Relaxed structures from a DFT study of the fcc Rh(111) / 14.2 O atoms per nm² / fcc Rh(111) junction

They can include metastable forms and reference structures, such as a clean host or a free molecule. Learned potentials proposed many of the starting structures, and made any amorphous part.

The stack (8 O and 90 Rh atoms), relaxed in r2SCAN under constraints:
98
Lattice="8.0627 0 0 -4.0313 6.9825 0 0 0 35" pbc="T T F"
Rh 0 1.552 6.5
Rh 2.688 1.552 6.5
Rh 5.375 1.552 6.5
Rh -1.344 3.879 6.5
Rh 1.344 3.879 6.5
Rh 4.031 3.879 6.5
Rh -2.688 6.207 6.5
Rh 0 6.207 6.5
Rh 2.688 6.207 6.5
Rh 1.344 0.776 8.694
Rh 4.031 0.776 8.694
Rh 6.719 0.776 8.694
Rh 0 3.103 8.694
Rh 2.688 3.103 8.694
Rh 5.375 3.103 8.694
Rh -1.344 5.431 8.694
Rh 1.344 5.431 8.694
Rh 4.031 5.431 8.694
Rh -1.338 2.324 10.842
Rh 2.697 4.649 10.846
Rh 2.675 0.007 10.876
Rh 5.384 0.002 10.869
Rh 8.057 0.001 10.852
Rh 1.34 2.33 10.852
Rh 4.028 2.329 10.895
Rh 0.002 4.646 10.868
Rh 5.371 4.656 10.893
Rh -0.013 6.214 13.002
Rh 2.688 1.55 13.104
Rh -0.002 1.552 13.079
Rh 5.362 1.566 13.06
Rh -1.364 3.884 13.058
Rh 1.348 3.894 13.061
Rh 4.033 3.877 13.119
Rh -2.687 6.205 13.103
Rh 2.677 6.196 13.061
Rh 6.746 0.69 15.209
Rh 0.088 3.123 15.209
Rh 1.274 0.815 15.302
Rh 4.072 0.833 15.265
Rh 2.681 3.125 15.303
Rh -1.374 5.366 15.266
Rh 1.35 5.427 15.259
Rh 4.008 5.424 15.303
Rh 5.289 3.153 15.391
O -1.207 2.249 16.401
O -1.318 6.968 16.455
O 5.378 0.033 16.612
O -0.027 4.636 16.612
O 2.4 3.233 17.321
O 3.774 5.613 17.321
O 0.922 1.017 17.532
O 5.065 3.28 17.477
Rh 2.489 0.113 18.542
Rh 5.097 0.141 18.63
Rh 6.504 2.451 18.631
Rh -0.261 4.824 18.63
Rh 7.69 0.143 18.724
Rh 3.707 2.433 18.668
Rh 1.032 2.576 18.724
Rh 2.397 4.822 18.674
Rh 5.121 4.882 18.667
Rh 5.09 1.716 20.829
Rh -1.629 4.043 20.83
Rh -0.286 6.371 20.814
Rh -0.283 1.714 20.854
Rh 2.416 1.7 20.873
Rh 3.76 4.034 20.931
Rh 1.07 4.052 20.872
Rh -2.952 6.364 20.875
Rh 2.399 6.354 20.872
Rh 3.751 0.937 23.039
Rh -1.624 5.592 23.04
Rh 1.054 0.942 23.092
Rh 6.438 0.935 23.081
Rh -0.279 3.264 23.081
Rh 2.394 3.264 23.064
Rh 5.103 3.259 23.057
Rh 1.049 5.6 23.087
Rh 3.745 5.603 23.065
Rh 2.403 0.163 25.239
Rh 5.091 0.163 25.239
Rh 7.778 0.163 25.239
Rh 1.059 2.49 25.239
Rh 3.747 2.49 25.239
Rh 6.434 2.49 25.239
Rh -0.284 4.818 25.239
Rh 2.403 4.818 25.239
Rh 5.091 4.818 25.239
Rh -0.284 1.714 27.433
Rh 2.403 1.714 27.433
Rh 5.091 1.714 27.433
Rh -1.628 4.042 27.433
Rh 1.059 4.042 27.433
Rh 3.747 4.042 27.433
Rh -2.972 6.369 27.433
Rh -0.284 6.369 27.433
Rh 2.403 6.369 27.433

The stack (8 O and 88 Rh atoms), relaxed in r2SCAN under constraints:
96
Lattice="8.0627 0 0 -4.0313 6.9825 0 0 0 35" pbc="T T F"
Rh 0 1.552 6.5
Rh 2.688 1.552 6.5
Rh 5.375 1.552 6.5
Rh -1.344 3.879 6.5
Rh 1.344 3.879 6.5
Rh 4.031 3.879 6.5
Rh -2.688 6.207 6.5
Rh 0 6.207 6.5
Rh 2.688 6.207 6.5
Rh 1.344 0.776 8.694
Rh 4.031 0.776 8.694
Rh 6.719 0.776 8.694
Rh 0 3.103 8.694
Rh 2.688 3.103 8.694
Rh 5.375 3.103 8.694
Rh -1.344 5.431 8.694
Rh 1.344 5.431 8.694
Rh 4.031 5.431 8.694
Rh 5.358 0.012 10.84
Rh 2.689 4.657 10.848
Rh 0.006 0.007 10.852
Rh 2.688 0.003 10.855
Rh -1.34 2.322 10.862
Rh 1.347 2.326 10.86
Rh 4.03 2.35 10.895
Rh -2.68 4.661 10.868
Rh -0.005 4.654 10.892
Rh 2.66 6.226 12.925
Rh 5.335 1.552 13.049
Rh -1.339 3.826 13.048
Rh 1.369 3.87 13.027
Rh -2.685 6.244 13.048
Rh 0.034 1.549 13.069
Rh 2.697 1.548 13.079
Rh 4.072 3.917 13.098
Rh -0.056 6.184 13.104
O 2.214 6.602 14.755
O -1.433 3.269 15.002
O 1.47 3.833 15.032
O 4.214 4.451 15.124
Rh 2.471 0.024 15.247
Rh 5.311 1.839 15.632
Rh 0.251 2.378 15.663
Rh 3.15 2.986 15.844
Rh 0.947 5.595 15.783
Rh 3.801 6.26 15.798
Rh -2.183 4.651 16.206
O 4.227 0.361 16.336
O 1.872 1.498 16.403
O 7.157 1.039 16.457
O -0.349 4.675 16.943
Rh 4.343 0.956 18.345
Rh 4.317 5.662 18.33
Rh 1.666 1.028 18.398
Rh 7.018 1.004 18.44
Rh 0.265 3.322 18.374
Rh 5.625 3.29 18.441
Rh 3.001 3.35 18.368
Rh 1.709 5.64 18.413
Rh -1.095 5.681 18.494
Rh 0.296 1.801 20.569
Rh 2.985 1.788 20.571
Rh 5.648 1.765 20.573
Rh -1.073 4.098 20.63
Rh 1.632 4.102 20.581
Rh 4.31 4.115 20.579
Rh 0.29 6.432 20.587
Rh 2.98 6.442 20.593
Rh -2.414 6.455 20.562
Rh 0.267 0.226 22.809
Rh 2.961 0.222 22.776
Rh 5.654 0.22 22.797
Rh -1.062 2.549 22.784
Rh 1.625 2.55 22.78
Rh 4.309 2.551 22.782
Rh -2.411 4.881 22.79
Rh 0.277 4.884 22.79
Rh 2.97 4.872 22.777
Rh 1.624 0.998 24.959
Rh 4.312 0.998 24.959
Rh 6.999 0.998 24.959
Rh 0.28 3.326 24.959
Rh 2.968 3.326 24.959
Rh 5.656 3.326 24.959
Rh -1.063 5.653 24.959
Rh 1.624 5.653 24.959
Rh 4.312 5.653 24.959
Rh 0.28 1.774 27.154
Rh 2.968 1.774 27.154
Rh 5.656 1.774 27.154
Rh -1.063 4.102 27.154
Rh 1.624 4.102 27.154
Rh 4.312 4.102 27.154
Rh -2.407 6.429 27.154
Rh 0.28 6.429 27.154
Rh 2.968 6.429 27.154

The stack (8 O and 90 Rh atoms), relaxed in r2SCAN under constraints:
98
Lattice="8.0627 0 0 -4.0313 6.9825 0 0 0 35" pbc="T T F"
Rh 0 1.552 6.5
Rh 2.688 1.552 6.5
Rh 5.375 1.552 6.5
Rh -1.344 3.879 6.5
Rh 1.344 3.879 6.5
Rh 4.031 3.879 6.5
Rh -2.688 6.207 6.5
Rh 0 6.207 6.5
Rh 2.688 6.207 6.5
Rh 1.344 0.776 8.694
Rh 4.031 0.776 8.694
Rh 6.719 0.776 8.694
Rh 0 3.103 8.694
Rh 2.688 3.103 8.694
Rh 5.375 3.103 8.694
Rh -1.344 5.431 8.694
Rh 1.344 5.431 8.694
Rh 4.031 5.431 8.694
Rh 2.682 4.651 10.841
Rh -1.353 6.976 10.846
Rh 0.005 0.001 10.894
Rh -1.331 2.334 10.877
Rh 1.349 2.329 10.852
Rh 4.023 2.329 10.869
Rh -2.684 4.657 10.895
Rh 0.004 4.658 10.852
Rh 1.342 6.973 10.869
Rh 5.387 1.559 13.001
Rh 2.697 1.541 13.061
Rh -0.002 1.551 13.105
Rh -1.345 3.876 13.105
Rh 1.345 3.879 13.078
Rh 4.044 3.894 13.058
Rh -2.69 6.204 13.121
Rh -0.005 6.221 13.061
Rh 2.707 6.211 13.057
Rh 2.66 3.016 15.208
Rh 1.254 5.451 15.209
Rh 6.746 0.709 15.263
Rh 1.367 0.768 15.307
Rh 4.024 0.771 15.257
Rh 0.071 3.143 15.305
Rh 5.331 3.159 15.262
Rh -1.338 5.452 15.306
Rh 4.116 5.479 15.387
O 6.691 2.312 16.448
O 2.549 4.575 16.404
O 4.029 2.36 16.617
O 1.371 6.964 16.617
O 1.598 0.956 17.338
O -1.059 5.558 17.338
O 0.42 3.343 17.522
O 4.34 5.607 17.481
Rh -1.144 2.442 18.54
Rh 5.632 0.174 18.619
Rh 4.311 2.463 18.618
Rh 2.904 4.779 18.62
Rh 0.247 0.221 18.673
Rh 2.974 0.165 18.668
Rh 1.713 2.478 18.724
Rh -2.371 4.756 18.673
Rh 0.316 4.896 18.723
Rh 5.659 1.714 20.826
Rh 4.295 4.035 20.838
Rh 2.954 6.354 20.84
Rh 0.256 1.715 20.879
Rh 2.971 1.688 20.872
Rh -1.073 4.018 20.88
Rh 1.618 4.034 20.854
Rh -2.427 6.356 20.945
Rh 0.262 6.379 20.872
Rh 2.952 0.149 23.094
Rh 0.265 0.157 23.077
Rh 5.649 0.154 23.077
Rh -1.08 2.477 23.082
Rh 1.617 2.476 23.089
Rh 4.304 2.485 23.077
Rh -2.417 4.803 23.077
Rh 0.268 4.812 23.088
Rh 2.959 4.811 23.08
Rh 1.613 0.929 25.244
Rh 4.3 0.929 25.244
Rh 6.988 0.929 25.244
Rh 0.269 3.257 25.244
Rh 2.956 3.257 25.244
Rh 5.644 3.257 25.244
Rh -1.075 5.584 25.244
Rh 1.613 5.584 25.244
Rh 4.3 5.584 25.244
Rh 0.269 1.705 27.438
Rh 2.956 1.705 27.438
Rh 5.644 1.705 27.438
Rh -1.075 4.032 27.438
Rh 1.613 4.032 27.438
Rh 4.3 4.032 27.438
Rh -2.419 6.36 27.438
Rh 0.269 6.36 27.438
Rh 2.956 6.36 27.438

One of the parted halves (4 O and 45 Rh atoms), relaxed in r2SCAN with the first 18 atoms held:
49
Lattice="8.0627 0 0 -4.0313 6.9825 0 0 0 35" pbc="T T F"
Rh 0 1.552 6.5
Rh 2.688 1.552 6.5
Rh 5.375 1.552 6.5
Rh -1.344 3.879 6.5
Rh 1.344 3.879 6.5
Rh 4.031 3.879 6.5
Rh -2.688 6.207 6.5
Rh 0 6.207 6.5
Rh 2.688 6.207 6.5
Rh 1.344 0.776 8.694
Rh 4.031 0.776 8.694
Rh 6.719 0.776 8.694
Rh 0 3.103 8.694
Rh 2.688 3.103 8.694
Rh 5.375 3.103 8.694
Rh -1.344 5.431 8.694
Rh 1.344 5.431 8.694
Rh 4.031 5.431 8.694
Rh 2.692 0 10.833
Rh 1.351 2.326 10.842
Rh 6.718 2.326 10.837
Rh 0.007 0.009 10.876
Rh 5.371 0.001 10.882
Rh 4.027 2.317 10.891
Rh -2.688 4.658 10.881
Rh 0.004 4.651 10.889
Rh 2.681 4.656 10.871
Rh -1.342 3.891 13.034
Rh 4.045 3.867 13.049
Rh 2.694 6.21 13.021
Rh 5.364 1.548 13.075
Rh -0.002 1.552 13.07
Rh 2.687 1.557 13.066
Rh 1.329 3.883 13.086
Rh -2.69 6.201 13.068
Rh 0.003 6.197 13.08
Rh 1.313 0.779 15.24
Rh 5.387 3.095 15.247
Rh 6.772 0.777 15.254
Rh 0.002 3.059 15.263
Rh 2.7 3.102 15.267
Rh 4.025 5.412 15.262
Rh 3.993 0.833 15.363
Rh -1.367 5.399 15.389
Rh 1.361 5.418 15.375
O 2.583 0.03 16.543
O 5.446 0.088 16.499
O -1.328 3.75 16.528
O 2.778 4.592 16.534

One of the parted halves (4 O and 44 Rh atoms), relaxed in r2SCAN with the first 18 atoms held:
48
Lattice="8.0627 0 0 -4.0313 6.9825 0 0 0 35" pbc="T T F"
Rh 0 1.553 25.078
Rh 2.688 1.553 25.078
Rh 5.375 1.553 25.078
Rh -1.344 3.881 25.078
Rh 1.344 3.881 25.078
Rh 4.032 3.881 25.078
Rh -2.687 6.208 25.078
Rh 0 6.208 25.078
Rh 2.688 6.208 25.078
Rh 0 0.002 27.272
Rh 2.688 0.002 27.272
Rh 5.375 0.002 27.272
Rh -1.344 2.329 27.272
Rh 1.344 2.329 27.272
Rh 4.032 2.329 27.272
Rh -2.687 4.657 27.272
Rh 0 4.657 27.272
Rh 2.688 4.657 27.272
O 2.607 3.116 17.234
O 7.886 0.063 17.333
O -1.164 6.935 17.319
O 5.507 3.052 17.44
Rh 2.672 1.565 18.449
Rh 4.061 3.825 18.412
Rh -2.687 6.19 18.425
Rh -1.266 3.818 18.507
Rh 1.339 3.873 18.538
Rh -0.014 1.545 18.556
Rh 0.04 6.109 18.557
Rh 2.642 6.194 18.553
Rh 0.005 0 20.748
Rh 2.697 0.008 20.72
Rh 5.372 0.027 20.675
Rh 1.342 2.323 20.73
Rh 4.045 2.322 20.711
Rh 6.71 2.329 20.702
Rh -2.691 4.662 20.691
Rh 0.005 4.651 20.731
Rh 2.703 4.657 20.718
Rh 1.35 0.782 22.899
Rh 4.034 0.776 22.889
Rh 6.713 0.789 22.895
Rh 0.006 3.115 22.914
Rh 2.687 3.115 22.913
Rh 5.375 3.112 22.889
Rh -1.34 5.429 22.937
Rh 1.349 5.443 22.929
Rh 4.034 5.426 22.891

One of the parted halves (3 O and 45 Rh atoms), relaxed in r2SCAN with the first 18 atoms held:
48
Lattice="8.0627 0 0 -4.0313 6.9825 0 0 0 35" pbc="T T F"
Rh 0 1.552 6.5
Rh 2.688 1.552 6.5
Rh 5.375 1.552 6.5
Rh -1.344 3.879 6.5
Rh 1.344 3.879 6.5
Rh 4.031 3.879 6.5
Rh -2.688 6.207 6.5
Rh 0 6.207 6.5
Rh 2.688 6.207 6.5
Rh 1.344 0.776 8.694
Rh 4.031 0.776 8.694
Rh 6.719 0.776 8.694
Rh 0 3.103 8.694
Rh 2.688 3.103 8.694
Rh 5.375 3.103 8.694
Rh -1.344 5.431 8.694
Rh 1.344 5.431 8.694
Rh 4.031 5.431 8.694
Rh -1.343 2.326 10.827
Rh 2.688 4.654 10.827
Rh -1.343 6.981 10.827
Rh 1.345 2.325 10.889
Rh 4.031 2.325 10.889
Rh -2.686 4.653 10.888
Rh 0 4.653 10.888
Rh 1.345 6.98 10.888
Rh 4.031 6.98 10.888
Rh 0.012 1.546 13.061
Rh 5.365 1.545 13.061
Rh 2.688 1.566 13.06
Rh -1.343 3.894 13.06
Rh 1.333 3.873 13.061
Rh 4.044 3.873 13.061
Rh -2.698 6.2 13.061
Rh 0.013 6.2 13.061
Rh 2.689 6.221 13.06
Rh 1.358 0.768 15.269
Rh 4.019 0.768 15.269
Rh 6.721 0.79 15.269
Rh -0.011 3.096 15.268
Rh 2.689 3.117 15.268
Rh 5.389 3.096 15.27
Rh -1.342 5.445 15.267
Rh 1.358 5.423 15.269
Rh 4.019 5.423 15.268
O 2.688 0 16.522
O -1.342 2.328 16.522
O 2.689 4.655 16.522

One of the parted halves (5 O and 44 Rh atoms), relaxed in r2SCAN with the first 18 atoms held:
49
Lattice="8.0627 0 0 -4.0313 6.9825 0 0 0 35" pbc="T T F"
Rh 0 1.553 25.078
Rh 2.688 1.553 25.078
Rh 5.375 1.553 25.078
Rh -1.344 3.881 25.078
Rh 1.344 3.881 25.078
Rh 4.032 3.881 25.078
Rh -2.687 6.208 25.078
Rh 0 6.208 25.078
Rh 2.688 6.208 25.078
Rh 0 0.002 27.272
Rh 2.688 0.002 27.272
Rh 5.375 0.002 27.272
Rh -1.344 2.329 27.272
Rh 1.344 2.329 27.272
Rh 4.032 2.329 27.272
Rh -2.687 4.657 27.272
Rh 0 4.657 27.272
Rh 2.688 4.657 27.272
O -0.001 3.068 17.247
O 2.688 3.068 17.247
O 5.375 3.237 17.278
O -1.165 6.924 17.314
O 3.852 6.924 17.315
Rh 1.343 3.889 18.429
Rh -0.029 1.531 18.476
Rh 2.716 1.53 18.476
Rh -1.363 3.814 18.462
Rh 4.05 3.814 18.463
Rh -2.688 6.204 18.453
Rh 0.053 6.176 18.581
Rh 2.633 6.176 18.581
Rh -0.003 0.006 20.728
Rh 2.69 0.006 20.729
Rh 5.375 0.033 20.697
Rh 1.343 2.319 20.727
Rh 4.046 2.328 20.717
Rh 6.704 2.328 20.717
Rh -2.688 4.667 20.687
Rh 0.003 4.652 20.708
Rh 2.685 4.652 20.708
Rh 1.344 0.771 22.896
Rh 4.032 0.779 22.899
Rh 6.718 0.779 22.899
Rh 0.005 3.114 22.905
Rh 2.682 3.114 22.905
Rh 5.375 3.117 22.888
Rh -1.341 5.423 22.931
Rh 1.344 5.443 22.929
Rh 4.028 5.423 22.931

One of the parted halves (5 O and 45 Rh atoms), relaxed in r2SCAN with the first 18 atoms held:
50
Lattice="8.0627 0 0 -4.0313 6.9825 0 0 0 35" pbc="T T F"
Rh 0 1.552 6.5
Rh 2.688 1.552 6.5
Rh 5.375 1.552 6.5
Rh -1.344 3.879 6.5
Rh 1.344 3.879 6.5
Rh 4.031 3.879 6.5
Rh -2.688 6.207 6.5
Rh 0 6.207 6.5
Rh 2.688 6.207 6.5
Rh 1.344 0.776 8.694
Rh 4.031 0.776 8.694
Rh 6.719 0.776 8.694
Rh 0 3.103 8.694
Rh 2.688 3.103 8.694
Rh 5.375 3.103 8.694
Rh -1.344 5.431 8.694
Rh 1.344 5.431 8.694
Rh 4.031 5.431 8.694
Rh 2.692 0.001 10.838
Rh 6.716 2.328 10.838
Rh 2.688 4.65 10.839
Rh 0 4.654 10.85
Rh -4.031 6.981 10.847
Rh 1.336 2.329 10.895
Rh 4.031 2.325 10.89
Rh -2.681 4.658 10.896
Rh 1.345 6.972 10.895
Rh 5.361 1.539 13.06
Rh 0.012 1.556 13.057
Rh 2.684 1.571 13.06
Rh -1.349 3.886 13.076
Rh 1.341 3.871 13.076
Rh 4.05 3.874 13.059
Rh -2.69 6.194 13.056
Rh 0.008 6.209 13.076
Rh 2.678 6.216 13.056
Rh 1.329 0.757 15.237
Rh 6.746 0.775 15.233
Rh 4.021 5.457 15.234
Rh 0.058 3.028 15.315
Rh -1.44 5.421 15.317
Rh 1.385 5.522 15.319
Rh 4.019 0.739 15.37
Rh 2.663 3.134 15.368
Rh 5.413 3.112 15.368
O 0.001 4.658 16.44
O 2.558 0.012 16.542
O 6.776 2.213 16.541
O 4.032 2.329 16.528
O 2.763 4.763 16.542

One of the parted halves (3 O and 44 Rh atoms), relaxed in r2SCAN with the first 18 atoms held:
47
Lattice="8.0627 0 0 -4.0313 6.9825 0 0 0 35" pbc="T T F"
Rh 0 1.553 25.078
Rh 2.688 1.553 25.078
Rh 5.375 1.553 25.078
Rh -1.344 3.881 25.078
Rh 1.344 3.881 25.078
Rh 4.032 3.881 25.078
Rh -2.687 6.208 25.078
Rh 0 6.208 25.078
Rh 2.688 6.208 25.078
Rh 0 0.002 27.272
Rh 2.688 0.002 27.272
Rh 5.375 0.002 27.272
Rh -1.344 2.329 27.272
Rh 1.344 2.329 27.272
Rh 4.032 2.329 27.272
Rh -2.687 4.657 27.272
Rh 0 4.657 27.272
Rh 2.688 4.657 27.272
O 7.971 0.056 17.362
O 3.914 0.683 17.408
O 5.4 3.252 17.408
Rh 0.056 1.598 18.53
Rh 2.698 1.575 18.491
Rh -1.27 3.89 18.482
Rh 4.02 3.862 18.49
Rh 0.029 6.142 18.483
Rh 2.676 6.138 18.529
Rh -2.711 6.22 18.543
Rh 1.357 3.873 18.599
Rh 5.376 0.014 20.671
Rh 1.355 2.322 20.718
Rh 4.041 2.325 20.69
Rh 6.71 2.322 20.672
Rh -2.677 4.654 20.72
Rh 0.011 4.65 20.723
Rh 2.7 4.653 20.716
Rh -1.335 6.977 20.718
Rh 8.047 0.012 20.76
Rh 1.348 0.785 22.897
Rh 4.033 0.784 22.891
Rh 6.707 0.784 22.886
Rh -0.008 3.105 22.933
Rh 2.675 3.112 22.915
Rh 5.37 3.099 22.89
Rh -1.336 5.427 22.889
Rh 1.338 5.44 22.933
Rh 4.026 5.423 22.899

One of the parted halves (4 O and 45 Rh atoms), relaxed in r2SCAN with the first 18 atoms held:
49
Lattice="8.0627 0 0 -4.0313 6.9825 0 0 0 35" pbc="T T F"
Rh 0 1.552 6.5
Rh 2.688 1.552 6.5
Rh 5.375 1.552 6.5
Rh -1.344 3.879 6.5
Rh 1.344 3.879 6.5
Rh 4.031 3.879 6.5
Rh -2.688 6.207 6.5
Rh 0 6.207 6.5
Rh 2.688 6.207 6.5
Rh 1.344 0.776 8.694
Rh 4.031 0.776 8.694
Rh 6.719 0.776 8.694
Rh 0 3.103 8.694
Rh 2.688 3.103 8.694
Rh 5.375 3.103 8.694
Rh -1.344 5.431 8.694
Rh 1.344 5.431 8.694
Rh 4.031 5.431 8.694
Rh 5.377 0.004 10.842
Rh 4.036 2.327 10.841
Rh 6.717 2.327 10.841
Rh 2.695 0.005 10.879
Rh 8.058 0.004 10.879
Rh 1.346 2.319 10.883
Rh 5.377 4.65 10.878
Rh -0.006 4.66 10.884
Rh 2.697 4.66 10.884
Rh 5.378 1.555 13.04
Rh 1.347 3.882 13.01
Rh -2.684 6.211 13.02
Rh 0.005 1.56 13.08
Rh 2.688 1.561 13.08
Rh -1.336 3.882 13.081
Rh 4.029 3.882 13.081
Rh 0.007 6.205 13.08
Rh 2.686 6.206 13.08
Rh 4.093 0.816 15.261
Rh 6.665 0.815 15.26
Rh 5.379 3.041 15.261
Rh 0.018 3.116 15.272
Rh 2.677 3.117 15.273
Rh 1.348 5.421 15.271
Rh 1.348 0.801 15.357
Rh -1.321 5.428 15.355
Rh 4.017 5.428 15.355
O 2.807 0.073 16.512
O 7.951 0.073 16.512
O 1.347 3.885 16.516
O 5.379 4.529 16.509

One of the parted halves (4 O and 44 Rh atoms), relaxed in r2SCAN with the first 18 atoms held:
48
Lattice="8.0627 0 0 -4.0313 6.9825 0 0 0 35" pbc="T T F"
Rh 0 1.553 25.078
Rh 2.688 1.553 25.078
Rh 5.375 1.553 25.078
Rh -1.344 3.881 25.078
Rh 1.344 3.881 25.078
Rh 4.032 3.881 25.078
Rh -2.687 6.208 25.078
Rh 0 6.208 25.078
Rh 2.688 6.208 25.078
Rh 0 0.002 27.272
Rh 2.688 0.002 27.272
Rh 5.375 0.002 27.272
Rh -1.344 2.329 27.272
Rh 1.344 2.329 27.272
Rh 4.032 2.329 27.272
Rh -2.687 4.657 27.272
Rh 0 4.657 27.272
Rh 2.688 4.657 27.272
O -0.18 3.003 17.248
O 2.851 2.932 17.286
O 4.169 5.513 17.301
O 1.274 5.661 17.286
Rh 1.34 3.878 18.256
Rh 4.139 3.848 18.446
Rh 2.712 6.32 18.447
Rh 2.72 1.496 18.55
Rh -0.062 1.556 18.542
Rh -1.373 3.828 18.542
Rh -0.033 6.268 18.549
Rh -2.629 6.243 18.577
Rh -0.003 0.01 20.721
Rh 5.372 0.024 20.698
Rh 1.345 2.337 20.715
Rh 4.049 2.317 20.698
Rh 6.673 2.304 20.706
Rh -2.683 4.65 20.72
Rh 0.006 4.655 20.715
Rh 2.681 4.653 20.696
Rh 2.691 0.004 20.755
Rh 1.342 0.783 22.931
Rh 4.035 0.779 22.936
Rh 6.72 0.77 22.887
Rh 0.002 3.105 22.891
Rh 2.687 3.105 22.89
Rh 5.37 3.108 22.887
Rh -1.34 5.426 22.931
Rh 1.344 5.431 22.888
Rh 4.025 5.428 22.932

One of the parted halves (4 O and 44 Rh atoms), relaxed in r2SCAN with the first 18 atoms held:
48
Lattice="8.0627 0 0 -4.0313 6.9825 0 0 0 35" pbc="T T F"
Rh 0 1.552 6.5
Rh 2.688 1.552 6.5
Rh 5.375 1.552 6.5
Rh -1.344 3.879 6.5
Rh 1.344 3.879 6.5
Rh 4.031 3.879 6.5
Rh -2.688 6.207 6.5
Rh 0 6.207 6.5
Rh 2.688 6.207 6.5
Rh 1.344 0.776 8.694
Rh 4.031 0.776 8.694
Rh 6.719 0.776 8.694
Rh 0 3.103 8.694
Rh 2.688 3.103 8.694
Rh 5.375 3.103 8.694
Rh -1.344 5.431 8.694
Rh 1.344 5.431 8.694
Rh 4.031 5.431 8.694
Rh -2.684 4.649 10.832
Rh 2.685 4.648 10.836
Rh 1.337 6.98 10.838
Rh 1.345 2.322 10.874
Rh 4.034 2.329 10.887
Rh 6.717 2.327 10.877
Rh 0.002 4.643 10.878
Rh -1.344 6.976 10.886
Rh 4.027 6.968 10.883
Rh 0.004 1.548 13.034
Rh 4.029 3.876 13.044
Rh 2.732 1.54 13.069
Rh 5.358 1.554 13.071
Rh -1.335 3.881 13.075
Rh 1.328 3.886 13.061
Rh -2.666 6.228 13.061
Rh -0.007 6.218 13.056
Rh 2.67 6.22 13.064
Rh 1.386 0.796 15.247
Rh 6.709 0.764 15.231
Rh 2.694 3.128 15.227
Rh 1.383 5.504 15.221
Rh 4.004 5.475 15.212
Rh 5.3 3.135 15.299
Rh 0.023 3.113 15.364
Rh -1.324 5.519 15.417
O 0.113 6.412 16.231
O 6.623 2.239 16.454
O 1.479 2.279 16.492
O 5.279 4.767 16.51

One of the parted halves (4 O and 45 Rh atoms), relaxed in r2SCAN with the first 18 atoms held:
49
Lattice="8.0627 0 0 -4.0313 6.9825 0 0 0 35" pbc="T T F"
Rh 0 1.553 25.078
Rh 2.688 1.553 25.078
Rh 5.375 1.553 25.078
Rh -1.344 3.881 25.078
Rh 1.344 3.881 25.078
Rh 4.032 3.881 25.078
Rh -2.687 6.208 25.078
Rh 0 6.208 25.078
Rh 2.688 6.208 25.078
Rh 0 0.002 27.272
Rh 2.688 0.002 27.272
Rh 5.375 0.002 27.272
Rh -1.344 2.329 27.272
Rh 1.344 2.329 27.272
Rh 4.032 2.329 27.272
Rh -2.687 4.657 27.272
Rh 0 4.657 27.272
Rh 2.688 4.657 27.272
O 3.918 0.746 17.238
O 0.025 3.22 17.237
O 4.115 5.359 17.238
O 6.718 0.782 17.291
Rh 0.067 1.579 18.417
Rh 5.319 1.604 18.417
Rh 2.671 6.142 18.417
Rh 2.675 1.548 18.533
Rh -1.316 3.901 18.5
Rh 1.34 3.899 18.531
Rh 4.044 3.879 18.533
Rh -2.686 6.177 18.501
Rh -0.033 6.226 18.503
Rh 0.001 0.02 20.709
Rh 1.345 2.327 20.702
Rh 4.033 2.335 20.702
Rh 6.704 2.325 20.709
Rh -2.676 4.649 20.718
Rh 0.002 4.676 20.719
Rh 2.683 4.659 20.702
Rh -1.359 6.981 20.719
Rh 1.355 6.977 20.709
Rh 1.346 0.785 22.881
Rh 4.035 0.776 22.94
Rh 6.719 0.776 22.879
Rh -0.003 3.102 22.94
Rh 2.688 3.105 22.923
Rh 5.366 3.103 22.881
Rh -1.344 5.432 22.887
Rh 1.348 5.424 22.881
Rh 4.029 5.436 22.94

One of the parted halves (5 O and 45 Rh atoms), relaxed in r2SCAN with the first 18 atoms held:
50
Lattice="8.0627 0 0 -4.0313 6.9825 0 0 0 35" pbc="T T F"
Rh 0 1.552 6.5
Rh 2.688 1.552 6.5
Rh 5.375 1.552 6.5
Rh -1.344 3.879 6.5
Rh 1.344 3.879 6.5
Rh 4.031 3.879 6.5
Rh -2.688 6.207 6.5
Rh 0 6.207 6.5
Rh 2.688 6.207 6.5
Rh 1.344 0.776 8.694
Rh 4.031 0.776 8.694
Rh 6.719 0.776 8.694
Rh 0 3.103 8.694
Rh 2.688 3.103 8.694
Rh 5.375 3.103 8.694
Rh -1.344 5.431 8.694
Rh 1.344 5.431 8.694
Rh 4.031 5.431 8.694
Rh 1.344 2.324 10.842
Rh 4.038 2.323 10.848
Rh 6.714 2.323 10.847
Rh 1.344 6.98 10.84
Rh 2.694 0.008 10.885
Rh 8.057 0.008 10.885
Rh -0.005 4.652 10.886
Rh 2.694 4.652 10.886
Rh 5.376 4.651 10.871
Rh 1.345 3.893 13.029
Rh -2.686 6.208 13.016
Rh -0.002 1.557 13.08
Rh 2.691 1.557 13.08
Rh 5.376 1.556 13.058
Rh -1.33 3.877 13.074
Rh 4.02 3.877 13.074
Rh 0 6.2 13.071
Rh 2.689 6.2 13.071
Rh 5.376 3.081 15.236
Rh 1.345 0.791 15.299
Rh 4.051 0.832 15.315
Rh 6.701 0.831 15.316
Rh 0.015 3.108 15.254
Rh 2.676 3.109 15.254
Rh -1.342 5.403 15.366
Rh 1.345 5.394 15.388
Rh 4.033 5.403 15.366
O 5.376 0.027 16.532
O -0.019 0.058 16.503
O 2.71 0.058 16.503
O 1.345 3.757 16.549
O 5.376 4.515 16.541
